CsRb3Na2As2 (P3m1)

CsRb3Na2As2 was built from Rb2NaAs (P63/mmc; itself a constructed crystal) by replacing 25% of the Rb by Cs in an ordered pattern.

We optimised the atoms and lattice with plane-wave HSE06 in our DFT code, keeping the symmetry. For comparison we relaxed it with r2SCAN (our DFT code) and the machine-learned potential MACE-MPA-0.

Computing times, on virtual CPUs of a shared AMD EPYC server
Method | k-points | One run
HSE06 (our DFT code) | 6×6×3 | 81 s on 4 CPUs
HSE06 (VASP) | 3×3×2 | not given
r2SCAN (our DFT code) | 6×6×3 | 48 s on 1 CPU
r2SCAN+D3(BJ) (GPAW) | 6×6×3 | not given
TASK (VASP) | 6×6×3 | not given
HSEsol (our DFT code) | 3×3×2 | 69 s on 1 CPU
G0W0@r2SCAN (VASP) | 3×3×1 | not given
evGW@r2SCAN (VASP) | 3×3×1 | not given
MACE-MPA-0 | n/a | under 1 s on 1 CPU
One run is the wall time to compute the 8-atom cell from scratch, at fixed geometry with those k-points, plus any analysis of its bands, orbitals and charges, which differs between methods. Semilocal runs correct the energies, forces and stresses of HSE06 (VASP) and HSEsol (our DFT code) for a coarse k-mesh, and a single run's time leaves them out.

The crystal is trigonal (P3m1). Its primitive cell in POSCAR format:
CsRb3Na2As2
1.0
5.4284 0 0
-2.7142 4.7011 0
0 0 11.8428
Na As Cs Rb
2 2 1 3
Direct
0 0 0.2416
0 0 0.7635
0.3333 0.6667 0.2434
0.6667 0.3333 0.7615
0.3333 0.6667 0.5925
0.6667 0.3333 0.3977
0.6667 0.3333 0.0859
0.3333 0.6667 0.9139

At 0 K, PBEsol in our DFT code finds no imaginary vibration at the zone centre. Its HSE06 energy of mixing from Rb2NaAs and Cs2NaAs in the P63/mmc structure is +3 meV/atom.

Property | HSE06 | r2SCAN | MACE-MPA-0
Band gap (eV) | 0.67 | 0.55 | n/a
Formation energy (eV/atom) | −0.368 | −0.468 | −0.323
Volume per atom (Å³) | 37.78 | 37.16 | 38.68
Bulk modulus (GPa) | n/a | n/a | 11
Harmonic-mean electron mass (m_e) | n/a | 0.151 | n/a
Shear modulus (GPa) | n/a | n/a | 7

In HSE06 the gap is direct; the valence edge is mainly As p; the conduction edge is mainly As s, Rb s and Na s. evGW@r2SCAN tends to overestimate gaps. The self-consistent evGW@r2SCAN in the program VASP gives a band gap of 0.87 eV. TASK in the program VASP disagrees on the band gap, giving 1.79 eV. WC in the program GPAW disagrees on the band gap, giving 0.12 eV.